Relaxed structures: I4/mmm Pt2Si(112) on P63/mmc Ru(10-10)

1 cell of Pt2Si(112) on 2 of Ru(10-10), with [11-1] along [0001]; the film is strained by +4.7% and −3.1% in the plane and −1.0% along its normal. The learned potential PET-MAD placed the film on the substrate, for up to three pairs of terminations. DFT then relaxed up to 6 Å on each side of the interface, with the rest of the substrate held and the rest of the film rigid, and the same atoms of each slab alone.

The interface (12 Pt, 20 Ru and 6 Si atoms), relaxed in r2SCAN+rVV10:
38
Lattice="0 4.2669 0 -5.3983 0 0 0 0 35.84" pbc="T T F"
Ru -5.397 3.196 7.024
Ru -2.698 3.196 7.024
Ru -4.047 1.063 7.685
Ru -1.348 1.063 7.685
Ru -4.05 3.199 9.209
Ru -1.35 3.199 9.209
Ru -2.699 1.065 9.978
Ru 0 1.065 9.978
Ru -2.7 3.2 11.563
Ru -0.001 3.2 11.563
Ru -4.045 1.066 12.331
Ru -1.354 1.066 12.331
Ru -4.044 3.199 13.912
Ru -1.355 3.199 13.912
Ru -0.001 1.065 14.61
Ru -2.7 1.069 14.69
Ru -2.7 3.2 16.209
Ru 0 3.203 16.184
Ru -4.082 1.064 16.938
Ru -1.317 1.065 16.938
Pt -4.058 3.205 18.715
Pt -1.341 3.205 18.715
Si -2.699 1.07 18.874
Si 0 3.289 20.734
Pt -4.072 1.158 20.781
Pt -1.325 1.158 20.781
Pt -4.036 3.405 22.749
Si -2.699 1.27 22.763
Pt -1.362 3.406 22.75
Pt -4.06 1.424 24.753
Pt -1.338 1.426 24.755
Si -5.398 3.559 24.761
Pt -4.035 3.698 26.749
Pt -1.365 3.696 26.748
Si -2.698 1.552 26.766
Pt -4.074 1.631 28.665
Pt -1.314 1.629 28.661
Si -5.396 3.764 28.781

The strained slab of I4/mmm Pt2Si(112) alone (12 Pt and 6 Si atoms), relaxed in r2SCAN+rVV10:
18
Lattice="0 4.2669 0 -5.3983 0 0 0 0 24" pbc="T T F"
Si -2.696 1.123 6.976
Pt -4.008 3.259 7.109
Pt -1.385 3.259 7.107
Pt -4.063 1.181 9.012
Pt -1.33 1.181 9.012
Si -5.397 3.318 9.009
Si -2.697 1.308 10.986
Pt -4.036 3.441 11.003
Pt -1.358 3.442 11.004
Pt -4.059 1.448 13.001
Pt -1.337 1.45 13.003
Si -5.396 3.583 13.009
Si -2.697 1.576 15.014
Pt -4.034 3.722 14.997
Pt -1.364 3.72 14.996
Pt -4.072 1.655 16.913
Pt -1.312 1.653 16.909
Si -5.394 3.788 17.029
